Relaxed structures from a DFT study of a free-standing (111) film of 5 cation layers cut from cubic P-43m HfO2; with 4 H2O taken up on each face per 44 Å² cell

They can include metastable forms, forms that only their symmetry keeps from distorting, and reference structures, such as a clean host or a free molecule. Many lattices were held, and may come from another functional. Learned potentials proposed many of the starting structures, and made any amorphous part.

A film (16 H, 20 Hf and 48 O atoms), relaxed in r2SCAN+rVV10:
84
Lattice="7.1603 0 0 3.5802 6.201 0 0 0 33.3" pbc="T T F"
O 8.053 3.246 7.019
H 4.118 2.384 7.166
H 1.707 2.726 7.195
H 7.33 2.743 7.422
H 6.859 5.106 7.485
H 2.977 0.47 7.616
O 3.396 2.101 7.736
H 8.875 4.787 7.682
O 6.236 5.754 7.84
H 5.906 0.968 8.338
O 9.353 5.406 8.263
H 3.782 4.676 8.445
O 5.913 1.808 8.844
O 4.333 4.29 9.162
O 1.792 1.294 9.554
Hf 3.801 2.282 9.771
O 7.246 4.203 9.847
Hf 5.687 5.577 10.087
Hf 7.324 2.259 10.331
Hf 9.036 5.209 10.276
O 4.001 0.404 10.519
O 7.094 0.099 10.917
O 2.358 3.331 10.867
O 5.337 2.825 11.127
O 5.694 5.484 12.113
O 7.534 2.225 12.354
O 8.83 5.183 12.492
O 3.537 2.006 12.872
Hf 0.135 0.068 13.022
Hf 5.412 3.041 13.147
Hf 1.97 3.237 13.188
Hf 3.639 0.049 13.316
O 3.855 4.347 13.659
O 5.698 1.105 13.823
O 6.99 4.128 14.028
O 1.672 0.808 14.131
O 1.991 3.237 15.213
O 3.793 0.094 15.34
O 5.182 2.98 15.515
O 10.615 6.079 15.687
Hf 7.169 4.109 16.088
Hf 1.751 0.945 16.179
Hf 5.431 1.026 16.185
Hf 3.583 4.121 16.228
O 7.32 2.173 16.745
O 5.557 5.178 16.797
O 3.376 1.981 17.019
O 8.752 4.972 17.048
O 5.545 0.985 18.239
O 3.652 4.267 18.278
O 1.511 0.835 18.478
O 7.008 4.009 18.589
Hf 3.501 2.001 19.029
Hf 8.883 5.089 19.136
Hf 7.103 2.034 19.178
Hf 5.352 5.076 19.167
O 3.624 0.071 19.695
O 1.89 3.053 19.693
O 5.135 2.922 19.805
O 10.525 6.064 20.143
O 3.435 1.947 21.32
O 7.114 2.329 21.266
O 5.619 4.937 21.262
O 8.432 4.845 21.379
Hf 3.481 0.029 21.948
Hf 5.17 2.94 21.935
Hf 1.795 2.97 22.004
Hf 10.657 6.133 22.174
O 5.344 0.931 22.549
O 3.522 4.122 22.461
O 1.611 0.905 22.68
O 5.738 3.193 23.926
O 8.535 3.481 23.987
O 7.158 5.57 24.026
H 7.779 4.73 24.077
H 5.679 4.082 24.298
H 7.848 2.911 24.361
H 2.842 4.832 24.493
O 10.412 5.716 24.467
H 3.969 0.079 24.589
H 5.227 2.068 24.839
H 6.225 0.126 24.941
O 4.962 1.254 25.405
H 4.749 1.581 26.281

A film (16 H, 20 Hf and 48 O atoms), relaxed in r2SCAN+rVV10:
84
Lattice="7.1603 0 0 3.5802 6.201 0 0 0 34.6" pbc="T T F"
H 4.635 3.603 7.006
O 4.412 3.928 7.881
H 4.397 3.115 8.493
H 2.666 4.435 8.64
H 5.394 5.059 8.584
H 1.537 0.284 9.145
H 3.966 1.12 9.136
O 5.813 5.808 9.093
O 9.189 4.677 9.327
O 4.317 1.947 9.493
H 6.102 1.325 9.687
H 7.849 3.997 9.824
O 6.837 0.919 10.188
O 7.16 3.749 10.514
O 4.347 4.246 10.977
O 2.142 1.106 11.177
Hf 9.696 5.312 11.179
Hf 6.053 5.315 11.367
O 4.394 0.085 11.526
Hf 3.879 2.228 11.503
Hf 7.658 2.116 11.782
O 2.181 3.449 12.165
O 5.708 2.529 12.376
O 0.138 0.119 12.578
O 6.326 5.045 13.338
O 3.603 1.824 13.721
O 7.684 2.293 13.895
Hf 5.719 3.179 14.319
O 8.985 5.174 14.296
Hf 2.273 3.199 14.49
Hf 7.171 0.107 14.597
O 4.099 4.283 14.675
Hf 3.752 0.011 14.78
O 5.63 1.332 15.314
O 1.822 0.636 15.382
O 6.874 4.211 15.688
O 2.427 3.01 16.475
O 3.807 0.241 16.887
O 3.434 5.92 16.863
Hf 1.852 1.049 17.397
O 5.106 3.015 17.464
Hf 5.584 1.015 17.604
Hf 6.904 4.16 17.697
O 7.395 2.155 17.785
Hf 3.48 4.097 17.908
O 8.697 4.852 18.448
O 5.414 5.421 18.433
O 2.939 2.116 18.807
O 5.739 0.911 19.602
O 6.795 3.802 19.966
O 3.516 4.383 19.986
Hf 8.743 5.15 20.515
O 1.234 0.868 20.642
Hf 5.336 5.07 20.712
Hf 3.025 2.028 20.802
O 3.533 0.041 20.867
Hf 6.788 1.988 21.027
O 4.829 2.786 21.481
O 8.729 3.306 21.559
O 6.167 0.045 21.979
O 5.529 4.981 22.71
O 3.008 1.685 23.068
O 6.785 2.375 23.086
Hf 4.828 2.987 23.552
Hf 8.621 2.913 23.838
O 3.219 4.122 23.863
O 8.059 4.911 23.919
Hf 9.949 6.13 23.968
Hf 6.463 6.087 24.155
O 1.014 0.751 24.518
O 4.906 1.212 24.661
O 5.603 4.175 25.19
H 4.824 4.487 25.678
O 8.802 3.062 25.885
H 5.193 1.485 26.189
H 9.537 4.446 26.235
O 10.049 5.313 26.165
H 1.468 2.255 26.377
O 6.67 6.137 26.422
H 6.758 5.19 26.605
H 3.825 0.434 26.857
H 9.767 5.933 26.856
O 5.215 1.341 27.192
H 5.245 2.212 27.594

A film (16 H, 20 Hf and 48 O atoms), relaxed in r2SCAN+rVV10:
84
Lattice="7.1603 0 0 3.5802 6.201 0 0 0 34.2" pbc="T T F"
H 4.642 3.578 6.979
O 4.415 3.903 7.853
H 4.4 3.09 8.466
H 2.665 4.414 8.613
H 5.395 5.033 8.558
H 1.541 0.261 9.114
H 3.971 1.095 9.111
O 5.814 5.781 9.068
O 9.188 4.657 9.299
O 4.322 1.922 9.467
H 6.1 1.304 9.66
H 7.844 3.978 9.797
O 6.836 0.897 10.16
O 7.157 3.73 10.489
O 4.346 4.22 10.948
O 2.145 1.086 11.143
Hf 9.695 5.289 11.151
Hf 6.047 5.296 11.341
O 4.394 0.061 11.506
Hf 3.881 2.206 11.477
Hf 7.66 2.094 11.751
O 2.181 3.427 12.134
O 5.71 2.504 12.355
O 0.154 0.089 12.542
O 6.323 5.021 13.313
O 3.601 1.808 13.698
O 7.691 2.26 13.864
O 8.996 5.158 14.249
Hf 5.725 3.157 14.298
Hf 2.269 3.184 14.465
Hf 7.183 0.086 14.561
O 4.104 4.259 14.669
Hf 7.34 6.191 14.744
O 5.642 1.306 15.281
O 1.83 0.606 15.359
O 6.911 4.175 15.651
O 2.406 2.994 16.449
O 3.821 0.21 16.842
O 3.444 5.919 16.84
Hf 1.857 1.02 17.373
O 5.132 2.999 17.387
Hf 5.579 1.001 17.568
Hf 6.93 4.137 17.663
O 7.405 2.122 17.84
Hf 3.51 4.083 17.859
O 8.719 4.833 18.416
O 5.451 5.389 18.387
O 3.006 2.074 18.737
O 5.644 0.91 19.583
O 3.552 4.379 19.907
O 6.829 3.821 19.962
Hf 8.767 5.116 20.483
O 1.29 0.842 20.55
Hf 3.114 1.976 20.727
Hf 5.335 5.026 20.755
Hf 6.824 1.953 20.924
O 7.139 6.184 21.011
O 4.867 2.819 21.418
O 8.826 3.267 21.477
O 9.904 6.146 21.888
O 5.456 4.946 22.795
O 6.824 2.398 22.916
O 3.076 1.782 22.96
Hf 4.886 2.946 23.548
Hf 8.643 2.891 23.678
O 8.111 4.855 23.686
Hf 10.083 6.041 23.893
Hf 6.664 6.197 23.973
O 3.272 4.03 24.128
O 1.095 0.831 24.337
O 4.964 1.059 24.366
O 5.791 3.439 25.401
H 5.784 4.331 25.792
O 8.322 3.142 25.86
H 7.305 3.201 25.853
O 6.506 6.064 26.014
H 8.644 4.031 26.107
O 9.82 5.66 26.173
H 2.136 0.361 26.259
H 5.181 2.116 26.612
H 5.821 0.256 26.686
H 3.395 5.3 26.68
H 4.161 0.969 26.862
O 4.978 1.376 27.221

A film (16 H, 20 Hf and 48 O atoms), relaxed in r2SCAN+rVV10:
84
Lattice="7.1603 0 0 3.5802 6.201 0 0 0 34.3" pbc="T T F"
H 4.275 3.603 7.014
O 4.209 3.908 7.922
H 4.265 3.066 8.528
H 2.728 4.435 8.583
H 5.349 5.067 8.594
H 3.891 1.113 9.129
O 9.18 4.834 9.147
O 5.79 5.803 9.082
H 1.488 0.239 9.245
H 8.415 4.224 9.322
O 4.243 1.942 9.479
H 6.108 1.263 9.678
O 6.841 0.871 10.186
O 7.382 3.799 10.611
O 4.317 4.26 10.897
O 2.131 1.029 11.248
Hf 6.116 5.183 11.348
Hf 9.677 5.269 11.269
O 4.414 0.111 11.531
Hf 3.876 2.181 11.526
Hf 7.667 2.125 11.754
O 2.269 3.408 12.224
O 5.702 2.59 12.341
O 7.159 0.109 12.62
O 6.298 5.041 13.352
O 3.673 1.793 13.763
O 7.678 2.299 13.868
Hf 5.713 3.13 14.324
O 8.975 5.106 14.356
Hf 2.283 3.119 14.53
Hf 7.173 0.056 14.631
O 4.098 4.242 14.72
Hf 7.327 6.156 14.797
O 5.669 1.298 15.348
O 1.821 0.677 15.383
O 6.834 4.181 15.714
O 2.393 2.999 16.521
O 3.808 0.214 16.888
O 3.465 5.904 16.897
Hf 1.852 1.013 17.428
O 5.119 2.974 17.482
Hf 5.579 0.975 17.626
Hf 6.918 4.119 17.723
O 7.397 2.108 17.896
Hf 3.505 4.07 17.927
O 8.709 4.845 18.465
O 5.453 5.383 18.453
O 2.975 2.07 18.806
O 5.638 0.902 19.644
O 6.828 3.811 20.021
O 3.542 4.378 19.97
Hf 8.757 5.11 20.541
O 1.279 0.831 20.626
Hf 3.101 1.968 20.795
Hf 5.33 5.016 20.817
Hf 6.813 1.943 20.989
O 7.13 6.176 21.072
O 4.858 2.814 21.479
O 8.818 3.263 21.544
O 9.884 6.141 21.953
O 5.449 4.938 22.858
O 3.067 1.774 23.024
O 6.813 2.389 22.981
Hf 4.876 2.94 23.612
Hf 8.633 2.884 23.742
O 8.1 4.847 23.756
Hf 10.07 6.035 23.958
Hf 6.653 6.19 24.04
O 3.263 4.024 24.19
O 1.085 0.823 24.401
O 4.953 1.053 24.432
O 5.782 3.432 25.464
O 8.317 3.133 25.926
H 7.3 3.193 25.92
H 5.777 4.324 25.856
O 6.497 6.056 26.081
H 8.64 4.022 26.172
O 9.813 5.653 26.238
H 2.128 0.354 26.329
H 5.174 2.11 26.675
H 3.39 5.295 26.742
H 5.814 0.249 26.751
H 4.154 0.962 26.927
O 4.971 1.37 27.286
